Relaxed structures from a DFT study of the etch step (*N)SiF3 + HCl(g) → *NH + SiClF3(g) (HCl breaking the last Si-N back bond; once the site has reacted with 2 HF; the site also has a dative bond to *NH2) on β-Si3N4(0001) with 6.0 NH2 and 6.0 NH per nm²

They can include metastable forms and reference structures, such as a clean host or a free molecule. Learned potentials proposed many of the starting structures, and made any amorphous part.

A slab (H46N68Si44), relaxed in r2SCAN+rVV10 with the first 60 atoms held:
158
Lattice="13.1581 0 0 -6.5791 11.3953 0 0 0 25" pbc="T T F"
H 10.91 0.98 6
H 6.86 1.36 6
H 1.97 1.46 6
H 4.33 4.77 6
H 0.28 5.16 6
H 8.55 5.26 6
H -2.25 8.57 6
H 6.86 8.96 6
H 1.97 9.06 6
H 4.55 1.87 6.36
H -0.66 2.73 6.36
H 9.27 3 6.36
H -2.03 5.66 6.36
H 5.92 6.52 6.36
H 2.69 6.8 6.36
H 4.55 9.46 6.36
H -0.66 10.32 6.36
H -3.89 10.6 6.36
N 8.77 0 7.2
Si 10.49 0.21 7.2
Si 7.73 1.38 7.2
Si 1.52 2.21 7.2
N -0.2 2.39 7.2
N 4.61 2.43 7.2
N 8.75 2.78 7.2
N 2.19 3.8 7.2
Si 3.91 4.01 7.2
Si 1.15 5.18 7.2
Si 8.1 6.01 7.2
N -1.97 6.22 7.2
N 6.38 6.19 7.2
N 2.17 6.58 7.2
N 8.768 7.6 7.2
Si -2.67 7.81 7.2
Si 7.73 8.98 7.2
Si 1.52 9.8 7.2
N -0.2 9.99 7.2
N 4.61 10.02 7.2
N -4.41 10.38 7.2
N 4.39 0 8.65
N 10.98 1.02 8.65
N 1.97 1.37 8.65
N 6.78 1.41 8.65
Si 5.06 1.59 8.65
Si -1.15 2.42 8.65
Si 9.25 3.59 8.65
N -2.19 3.8 8.65
N 4.41 4.82 8.65
N 0.2 5.2 8.65
N 8.55 5.17 8.65
Si -1.52 5.39 8.65
Si 5.43 6.22 8.65
Si 2.67 7.38 8.65
N 4.39 7.6 8.65
N -2.17 8.62 8.65
N 1.97 8.97 8.65
N 6.78 9 8.65
Si 5.06 9.19 8.65
Si -1.15 10.02 8.65
Si -3.91 11.18 8.65
N 8.769 0.005 10.128
Si 10.489 0.203 10.103
Si 7.739 1.397 10.101
Si 1.501 2.215 10.09
N -0.223 2.39 10.103
N 4.63 2.419 10.097
N 8.761 2.799 10.1
Si 3.92 4.002 10.112
Si 1.159 5.187 10.114
Si 8.088 6.003 10.103
N -1.953 6.212 10.099
N 6.364 6.19 10.094
N 2.181 6.59 10.099
N 8.774 7.59 10.132
Si -2.663 7.796 10.103
Si 7.737 8.977 10.103
Si 1.51 9.81 10.099
N -0.214 9.985 10.095
N 4.618 10.014 10.096
N -4.389 10.366 10.091
N 2.198 3.801 10.155
N 2.031 1.338 11.448
Si 5.077 1.573 11.546
Si -3.886 11.166 11.545
N 10.976 1.004 11.557
N 6.794 1.423 11.558
Si -1.166 2.403 11.576
Si 9.253 3.605 11.564
N 4.424 4.803 11.573
N 0.225 5.218 11.579
N 8.541 5.18 11.56
Si -1.498 5.388 11.564
Si 5.424 6.217 11.556
Si 2.675 7.412 11.551
N 4.393 7.606 11.646
N -2.168 8.6 11.556
N 1.96 8.981 11.552
N 6.802 9.029 11.562
Si 5.081 9.196 11.56
Si -1.147 9.991 11.559
N -2.183 3.802 11.665
N -2.17 11.377 11.662
H 2.441 1.975 12.121
N 4.502 2.436 12.914
N 8.75 2.73 12.944
N 6.439 6.247 12.924
N -2.029 6.256 12.938
N 2.179 6.557 12.944
N -0.15 9.988 12.945
N 4.567 10.062 12.941
Si 10.466 0.235 13.028
Si 7.724 1.365 13.016
H 0.536 1.681 13.031
N -0.248 2.314 13.001
Si 8.128 6.032 13.013
Si -2.679 7.836 13.024
Si 7.726 8.991 13.032
Si 1.545 9.8 13.02
N -4.419 10.371 12.965
Si 3.957 4.054 13.065
Si 1.14 5.206 13.057
N -4.382 7.624 13.185
N 2.179 11.392 13.174
N 2.266 3.949 13.358
H 9.507 2.665 13.625
H 1.897 3.041 13.586
H -2.47 5.623 13.606
H 2.932 6.534 13.629
H 6.092 6.915 13.612
H 4.179 9.427 13.636
H -0.51 10.643 13.636
H 4.319 1.814 13.692
H -0.237 3.083 13.659
H -3.688 10.347 13.674
N 6.715 1.323 14.429
N 0.106 5.106 14.432
N 8.683 5.198 14.423
N -2.231 8.726 14.438
N 6.721 8.899 14.437
N 2.111 8.987 14.439
N 10.824 1.116 14.469
H 8.398 4.237 14.545
N 4.524 4.89 14.455
H -0.642 5.777 14.524
H 11.767 1.438 14.618
H 6.172 2.155 14.617
H 5.5 5.108 14.577
H 1.778 8.049 14.605
H -1.246 8.882 14.595
H 6.084 9.669 14.587
H 10.392 0.754 15.307
H 7.222 1.049 15.261
H 4.044 4.693 15.319
H 0.585 4.945 15.306
H 8.618 5.722 15.284
H -2.69 8.408 15.281
H 7.233 8.687 15.283
H 2.071 9.546 15.279

A slab (H46N68Si44), relaxed in r2SCAN+rVV10 with the first 60 atoms held:
158
Lattice="13.1581 0 0 -6.5791 11.3953 0 0 0 25" pbc="T T F"
H 10.91 0.98 6
H 6.86 1.36 6
H 1.97 1.46 6
H 4.33 4.77 6
H 0.28 5.16 6
H 8.55 5.26 6
H -2.25 8.57 6
H 6.86 8.96 6
H 1.97 9.06 6
H 4.55 1.87 6.36
H -0.66 2.73 6.36
H 9.27 3 6.36
H -2.03 5.66 6.36
H 5.92 6.52 6.36
H 2.69 6.8 6.36
H 4.55 9.46 6.36
H -0.66 10.32 6.36
H -3.89 10.6 6.36
N 8.77 0 7.2
Si 10.49 0.21 7.2
Si 7.73 1.38 7.2
Si 1.52 2.21 7.2
N -0.2 2.39 7.2
N 4.61 2.43 7.2
N 8.75 2.78 7.2
N 2.19 3.8 7.2
Si 3.91 4.01 7.2
Si 1.15 5.18 7.2
Si 8.1 6.01 7.2
N -1.97 6.22 7.2
N 6.38 6.19 7.2
N 2.17 6.58 7.2
N 8.768 7.6 7.2
Si -2.67 7.81 7.2
Si 7.73 8.98 7.2
Si 1.52 9.8 7.2
N -0.2 9.99 7.2
N 4.61 10.02 7.2
N -4.41 10.38 7.2
N 4.39 0 8.65
N 10.98 1.02 8.65
N 1.97 1.37 8.65
N 6.78 1.41 8.65
Si 5.06 1.59 8.65
Si -1.15 2.42 8.65
Si 9.25 3.59 8.65
N -2.19 3.8 8.65
N 4.41 4.82 8.65
N 0.2 5.2 8.65
N 8.55 5.17 8.65
Si -1.52 5.39 8.65
Si 5.43 6.22 8.65
Si 2.67 7.38 8.65
N 4.39 7.6 8.65
N -2.17 8.62 8.65
N 1.97 8.97 8.65
N 6.78 9 8.65
Si 5.06 9.19 8.65
Si -1.15 10.02 8.65
Si -3.91 11.18 8.65
N 8.769 0.005 10.128
Si 10.489 0.203 10.103
Si 7.739 1.397 10.101
Si 1.501 2.214 10.09
N -0.224 2.391 10.103
N 4.63 2.419 10.097
N 8.761 2.799 10.1
Si 3.92 4.002 10.112
Si 1.159 5.187 10.113
Si 8.088 6.002 10.103
N -1.953 6.213 10.099
N 6.364 6.19 10.094
N 2.181 6.59 10.099
N 8.774 7.59 10.132
Si -2.663 7.796 10.103
Si 7.737 8.977 10.103
Si 1.51 9.81 10.099
N -0.214 9.985 10.095
N 4.618 10.014 10.096
N -4.389 10.365 10.091
N 2.198 3.801 10.155
N 2.03 1.337 11.448
Si 5.076 1.573 11.546
Si -3.886 11.166 11.545
N 10.977 1.004 11.558
N 6.794 1.424 11.557
Si -1.166 2.403 11.576
Si 9.254 3.605 11.564
N 4.424 4.803 11.572
N 0.225 5.219 11.579
N 8.541 5.18 11.56
Si -1.498 5.388 11.564
Si 5.424 6.217 11.556
Si 2.675 7.412 11.552
N 4.393 7.606 11.645
N -2.168 8.6 11.556
N 1.96 8.981 11.552
N 6.802 9.029 11.562
Si 5.081 9.196 11.56
Si -1.147 9.991 11.559
N -2.183 3.802 11.665
N -2.17 11.377 11.661
H 2.44 1.974 12.121
N 4.502 2.436 12.914
N 8.75 2.729 12.944
N 6.439 6.248 12.924
N -2.03 6.256 12.938
N 2.18 6.557 12.945
N -0.15 9.989 12.945
N 4.566 10.062 12.941
Si 10.465 0.234 13.028
Si 7.723 1.365 13.015
H 0.529 1.677 13.04
N -0.248 2.317 13.002
Si 8.128 6.032 13.013
Si -2.679 7.836 13.024
Si 7.726 8.991 13.033
Si 1.544 9.8 13.02
N -4.418 10.371 12.965
Si 3.957 4.054 13.064
Si 1.141 5.207 13.057
N -4.382 7.624 13.185
N 2.179 11.392 13.174
N 2.266 3.949 13.358
H 9.509 2.661 13.624
H 1.894 3.04 13.576
H -2.472 5.623 13.606
H 2.935 6.53 13.628
H 6.092 6.915 13.612
H 4.178 9.427 13.636
H -0.509 10.647 13.634
H 4.317 1.813 13.691
H -0.236 3.087 13.659
H -3.687 10.345 13.673
N 6.714 1.322 14.429
N 0.105 5.106 14.431
N 8.683 5.197 14.422
N -2.23 8.727 14.438
N 6.72 8.899 14.437
N 2.11 8.986 14.438
N 10.823 1.118 14.467
H 8.402 4.234 14.54
N 4.523 4.892 14.454
H -0.644 5.776 14.522
H 11.765 1.447 14.61
H 6.172 2.155 14.617
H 5.5 5.108 14.574
H 1.779 8.045 14.597
H -1.245 8.886 14.59
H 6.084 9.669 14.586
H 10.397 0.756 15.308
H 7.222 1.049 15.26
H 4.046 4.689 15.319
H 0.583 4.946 15.306
H 8.615 5.718 15.285
H -2.683 8.404 15.282
H 7.233 8.689 15.283
H 2.057 9.542 15.28
